Relaxed crystal structures

TbCo2Ge2 (I4/mmm), relaxed in LDA:
{"group": "I4/mmm", "cell": {"a": 3.866, "c": 9.926}, "sites": [["Tb", "2a", 0, 0, 0], ["Co", "4d", 0, 0.5, 0.25], ["Ge", "4e", 0, 0, 0.372]]}

TbCoSn2 (Cmcm), relaxed in r2SCAN:
{"group": "Cmcm", "cell": {"a": 4.357, "b": 18.177, "c": 4.423}, "sites": [["Tb", "4c", 0, 0.1148, 0.25], ["Co", "4c", 0, 0.3201, 0.25], ["Sn", "4c", 0, 0.452, 0.25], ["Sn", "4c", 0, 0.7492, 0.25]]}

TbCoGe3 (I4mm), relaxed in r2SCAN:
{"group": "I4mm", "cell": {"a": 4.237, "c": 9.733}, "sites": [["Tb", "2a", 0, 0, 0], ["Co", "2a", 0, 0, 0.6688], ["Ge", "2a", 0, 0, 0.439], ["Ge", "4b", 0, 0.5, 0.7621]]}

TbCoGe3 (Cmmm), relaxed in r2SCAN:
{"group": "Cmmm", "cell": {"a": 4.085, "b": 21.441, "c": 4.088}, "sites": [["Tb", "4j", 0, 0.3309, 0.5], ["Co", "4i", 0, 0.1087, 0], ["Ge", "4j", 0, 0.0579, 0.5], ["Ge", "4i", 0, 0.2143, 0], ["Ge", "4i", 0, 0.4418, 0]]}
